Relaxed structures: R-3c NaNO3(0001) on P63/mmc MoSe2(0001)

4 cells of NaNO3(0001) on 9 of MoSe2(0001), with [2-1-10] along [11-20]; the film is strained by −1.4% and −1.4% in the plane and +3.3% along its normal. The learned potential PET-MAD placed the film on the substrate, for up to three pairs of terminations. DFT then relaxed up to 6 Å on each side of the interface, with the rest of the substrate held and the rest of the film rigid, and the same atoms of each slab alone.

The interface (36 Mo, 28 N, 28 Na, 84 O and 72 Se atoms), relaxed in r2SCAN+rVV10:
248
Lattice="9.9299 0 0 -4.9649 8.5995 0 0 0 60.48" pbc="T T F"
Se 1.66 0.955 7.777
Se 4.97 0.955 7.777
Se 8.28 0.955 7.777
Se 0.005 3.822 7.777
Se 3.315 3.822 7.777
Se 6.625 3.822 7.777
Se -1.65 6.688 7.777
Se 1.66 6.688 7.777
Se 4.97 6.688 7.777
Mo 0.003 1.91 9.432
Mo 3.313 1.91 9.432
Mo 6.623 1.91 9.432
Mo -1.652 4.777 9.432
Mo 1.658 4.777 9.432
Mo 4.968 4.777 9.432
Mo -3.307 7.643 9.432
Mo 0.003 7.643 9.432
Mo 3.313 7.643 9.432
Se 1.657 0.954 11.081
Se 4.967 0.954 11.081
Se 8.277 0.954 11.081
Se 0.002 3.82 11.081
Se 3.312 3.82 11.081
Se 6.622 3.82 11.081
Se -1.653 6.687 11.081
Se 1.657 6.687 11.081
Se 4.967 6.687 11.081
Se 0 1.911 14.366
Se 3.31 1.911 14.366
Se 6.62 1.911 14.366
Se -1.655 4.777 14.366
Se 1.655 4.777 14.366
Se 4.965 4.777 14.366
Se -3.31 7.644 14.366
Se 0 7.644 14.366
Se 3.31 7.644 14.366
Mo 1.655 0.956 16.025
Mo 4.965 0.956 16.025
Mo 8.275 0.956 16.025
Mo 0 3.822 16.025
Mo 3.31 3.822 16.025
Mo 6.62 3.822 16.025
Mo -1.655 6.689 16.025
Mo 1.655 6.689 16.025
Mo 4.965 6.689 16.025
Se 0 1.911 17.684
Se 3.31 1.911 17.684
Se 6.62 1.911 17.684
Se -1.655 4.777 17.684
Se 1.655 4.777 17.684
Se 4.965 4.777 17.684
Se -3.31 7.644 17.684
Se 0 7.644 17.684
Se 3.31 7.644 17.684
Se 1.655 0.956 20.928
Se 4.965 0.956 20.928
Se 8.275 0.956 20.928
Se 0 3.822 20.928
Se 3.31 3.822 20.928
Se 6.62 3.822 20.928
Se -1.655 6.689 20.928
Se 1.655 6.689 20.928
Se 4.965 6.689 20.928
Mo 0 1.911 22.588
Mo 3.31 1.911 22.588
Mo 6.62 1.911 22.588
Mo -1.655 4.777 22.588
Mo 1.655 4.777 22.588
Mo 4.965 4.777 22.588
Mo -3.31 7.644 22.588
Mo 0 7.644 22.588
Mo 3.31 7.644 22.588
Se 1.655 0.956 24.247
Se 4.965 0.956 24.247
Se 8.275 0.956 24.247
Se 0 3.822 24.247
Se 3.31 3.822 24.247
Se 6.62 3.822 24.247
Se -1.655 6.689 24.247
Se 1.655 6.689 24.247
Se 4.965 6.689 24.247
Se 0.02 1.898 27.494
Se 3.336 1.895 27.489
Se 6.644 1.892 27.494
Se -1.63 4.757 27.495
Se 1.676 4.759 27.5
Se 4.987 4.755 27.491
Se -3.285 7.626 27.486
Se 0.025 7.626 27.492
Se 3.328 7.627 27.49
Mo 1.678 0.941 29.142
Mo 4.988 0.936 29.15
Mo -1.629 6.668 29.147
Mo 4.983 6.67 29.14
Mo 8.301 0.935 29.15
Mo 0.022 3.804 29.158
Mo 3.333 3.802 29.153
Mo 6.646 3.804 29.15
Mo 1.679 6.671 29.153
Se 0.027 1.888 30.81
Se 3.332 1.887 30.805
Se 6.645 1.891 30.806
Se -1.635 4.763 30.811
Se 1.681 4.761 30.81
Se 4.992 4.764 30.798
Se -3.289 7.627 30.777
Se 0.02 7.626 30.809
Se 3.337 7.624 30.808
O 5.126 2.91 33.73
O 2.988 3.32 33.769
O -2.132 7.212 33.798
O 2 0.621 33.89
N 4.173 3.717 33.854
O -4.283 7.5 33.899
N -3.123 7.974 33.866
O 4.393 4.941 34.057
Na 4.159 0.987 34.793
Na 6.592 5.336 34.823
Na -0.322 0.834 34.879
Na 2.089 5.182 34.938
O 8.112 2.379 35.849
O 0.615 6.691 35.922
O 6.223 1.313 36.059
N 6.875 2.378 36.08
O -1.283 5.651 36.171
N -0.62 6.708 36.163
O 1.285 3.478 36.29
O 6.301 3.457 36.337
O 3.797 7.804 36.297
N 1.868 2.381 36.444
O -1.177 7.8 36.399
O 3.114 2.317 36.484
N 4.307 6.68 36.518
O 1.193 1.335 36.559
O 5.545 6.555 36.603
O 3.567 5.682 36.659
Na -0.692 3.778 37.54
Na 1.798 8.082 37.548
Na 4.41 3.802 37.743
Na -3.063 8.083 37.776
O 8.036 0.965 38.866
O 0.586 5.234 38.89
N 9.282 0.981 39.002
N 1.83 5.278 39.034
N 4.374 0.911 39.093
O 4.958 2.015 39.07
O -0.049 2.076 39.073
O -2.395 4.156 39.07
O 2.497 4.222 39.081
N 6.849 5.2 39.129
O -2.515 6.313 39.122
O 2.396 6.388 39.136
O 0.071 8.452 39.062
O 4.956 8.508 39.069
O 3.127 0.865 39.155
O 5.605 5.127 39.206
Na 1.875 2.363 40.404
Na 6.84 2.363 40.404
Na -0.608 6.663 40.404
Na 4.357 6.663 40.404
O 1.475 0.68 41.824
O 6.44 0.68 41.824
O -1.432 2.851 41.827
O 3.533 2.851 41.827
O 0.623 3.546 41.832
O 5.588 3.546 41.832
N -0.605 3.792 41.82
N 4.36 3.792 41.82
O -1.007 4.979 41.824
O 3.958 4.979 41.824
O -3.915 7.15 41.827
O 1.05 7.15 41.827
O -1.86 7.846 41.832
O 3.105 7.846 41.832
N -3.088 8.092 41.82
N 1.877 8.092 41.82
Na 4.362 0.929 43.152
Na 9.327 0.929 43.152
Na 1.88 5.229 43.152
Na 6.845 5.229 43.152
O 2.272 1.171 44.47
O 7.237 1.171 44.47
N 1.876 2.359 44.48
N 6.841 2.359 44.48
O 0.649 2.609 44.478
O 5.614 2.609 44.478
O 2.707 3.297 44.471
O 7.672 3.297 44.471
O -0.211 5.47 44.47
O 4.754 5.47 44.47
N -0.606 6.659 44.48
N 4.359 6.659 44.48
O -1.834 6.909 44.478
O 3.131 6.909 44.478
O 0.225 7.596 44.471
O 5.19 7.596 44.471
Na -0.608 3.796 45.897
Na 4.357 3.796 45.897
Na -3.09 8.096 45.897
Na 1.875 8.096 45.897
O 0.63 0.987 47.159
N 9.314 0.95 47.212
O 3.738 1.964 47.24
O 6.304 4.1 47.196
O 1.273 4.154 47.207
N 1.867 5.25 47.212
O 3.112 5.287 47.159
O 6.221 6.264 47.24
O -1.143 8.4 47.196
O 3.755 8.453 47.207
N 4.4 0.905 47.274
O 8.663 2.015 47.258
N 6.883 5.205 47.274
O 1.215 6.315 47.258
O 5.646 0.946 47.379
O -1.801 5.246 47.379
Na 1.809 2.386 48.575
Na 4.291 6.686 48.575
Na 6.926 2.391 48.757
Na -0.522 6.691 48.757
O 2.551 0.507 49.695
O 5.034 4.807 49.695
O 3.122 3.804 49.859
N 4.368 3.763 49.861
O -4.325 8.104 49.859
N -3.079 8.063 49.861
O -0.052 2.699 49.991
O 4.966 2.675 50.027
O -2.482 6.975 50.027
O 2.431 6.999 49.991
O 7.47 0.554 50.202
N -0.624 3.789 50.201
O 0.022 4.854 50.202
N 1.859 8.089 50.201
O -1.861 3.796 50.416
O 0.622 8.095 50.416
Na 4.069 1.008 51.375
Na 6.552 5.308 51.375
Na -0.354 0.873 51.536
Na 2.128 5.173 51.536
O 1.778 1.263 52.372
O 4.26 5.563 52.372
N 2.052 2.478 52.545
N 4.534 6.778 52.545
O 3.249 2.828 52.616
O 1.136 3.324 52.61
O 5.732 7.128 52.616
O 3.619 7.624 52.61

The strained slab of R-3c NaNO3(0001) alone (28 N, 28 Na and 84 O atoms), relaxed in r2SCAN+rVV10:
140
Lattice="9.9299 0 0 -4.9649 8.5995 0 0 0 32" pbc="T T F"
O 5.252 2.916 6.59
O -2.222 7.199 6.582
O 5.565 7.551 6.641
O 3.107 3.236 6.653
N 4.275 3.692 6.673
N -3.19 7.986 6.666
O 1.973 0.621 6.815
O 4.448 4.93 6.808
Na 4.137 1.034 7.64
Na 6.616 5.323 7.639
Na -0.307 0.836 7.785
Na 2.176 5.128 7.785
O 8.113 2.356 8.766
O 0.667 6.655 8.759
O 6.208 1.33 8.971
N 6.874 2.386 8.984
O -1.239 5.63 8.965
N -0.572 6.686 8.973
O 1.31 3.475 9.15
O 6.321 3.484 9.217
O -1.129 7.781 9.202
O 3.796 7.779 9.151
N 1.879 2.376 9.341
N 4.36 6.676 9.337
O 3.124 2.304 9.393
O 5.605 6.609 9.382
O 1.179 1.35 9.482
O 3.664 5.646 9.48
Na -0.672 3.781 10.394
Na 1.812 8.077 10.392
Na 4.436 3.785 10.617
Na -3.01 8.085 10.611
O 8.059 0.935 11.744
O 0.61 5.238 11.742
N 9.305 0.977 11.873
O -2.386 4.151 11.919
O 2.514 4.213 11.925
N 1.857 5.274 11.871
O -2.467 6.312 11.949
O 0.093 8.446 11.912
O 4.995 8.511 11.922
O 3.147 0.854 12.031
N 4.394 0.905 11.962
O 4.976 2.012 11.954
O -0.049 2.085 11.961
O 5.629 5.154 12.03
N 6.876 5.208 11.964
O 2.434 6.381 11.961
Na 1.898 2.365 13.254
Na 6.863 2.365 13.254
Na -0.585 6.665 13.254
Na 4.38 6.665 13.254
O 1.498 0.682 14.674
O 6.463 0.682 14.674
O -1.41 2.853 14.676
O 3.555 2.853 14.676
O 0.646 3.549 14.682
O 5.611 3.549 14.682
N -0.582 3.795 14.67
N 4.383 3.795 14.67
O -0.984 4.982 14.674
O 3.981 4.982 14.674
O -3.892 7.153 14.676
O 1.073 7.153 14.676
O -1.837 7.848 14.682
O 3.128 7.848 14.682
N -3.065 8.095 14.67
N 1.9 8.095 14.67
Na 4.385 0.932 16.001
Na 9.35 0.932 16.001
Na 1.902 5.232 16.001
Na 6.867 5.232 16.001
O 2.295 1.173 17.32
O 7.26 1.173 17.32
N 1.899 2.362 17.33
N 6.864 2.362 17.33
O 0.672 2.612 17.328
O 5.637 2.612 17.328
O 2.73 3.299 17.32
O 7.695 3.299 17.32
O -0.188 5.473 17.32
O 4.777 5.473 17.32
N -0.583 6.661 17.33
N 4.382 6.661 17.33
O -1.811 6.912 17.328
O 3.154 6.912 17.328
O 0.248 7.599 17.32
O 5.213 7.599 17.32
Na -0.585 3.799 18.747
Na 4.38 3.799 18.747
Na -3.067 8.098 18.747
Na 1.898 8.098 18.747
O 0.652 0.989 20.009
O 6.327 4.102 20.046
O 3.135 5.289 20.009
O -1.12 8.402 20.046
N 4.423 0.908 20.123
N 9.337 0.952 20.061
O 3.761 1.966 20.09
O 8.686 2.017 20.108
O 1.295 4.156 20.056
N 6.906 5.207 20.123
N 1.89 5.252 20.061
O 1.238 6.317 20.108
O 6.243 6.266 20.09
O 3.778 8.456 20.056
O 5.669 0.948 20.229
O -1.778 5.248 20.229
Na 1.832 2.389 21.425
Na 4.314 6.688 21.425
Na 6.949 2.393 21.607
Na -0.499 6.693 21.607
O 2.574 0.509 22.545
O 5.057 4.809 22.545
O 3.145 3.807 22.709
N 4.391 3.765 22.71
O -4.302 8.107 22.709
N -3.056 8.065 22.71
O -0.029 2.701 22.84
O 2.453 7.001 22.84
O 4.989 2.678 22.877
O -2.459 6.977 22.877
O 7.493 0.556 23.051
N -0.601 3.791 23.051
O 0.045 4.856 23.051
N 1.881 8.091 23.051
O -1.838 3.798 23.265
O 0.644 8.098 23.265
Na 4.092 1.011 24.225
Na 6.575 5.311 24.225
Na -0.331 0.876 24.386
Na 2.151 5.176 24.386
O 1.801 1.266 25.222
O 4.283 5.566 25.222
N 2.075 2.48 25.395
N 4.557 6.78 25.395
O 3.272 2.83 25.465
O 1.159 3.327 25.459
O 5.755 7.13 25.465
O 3.642 7.626 25.459
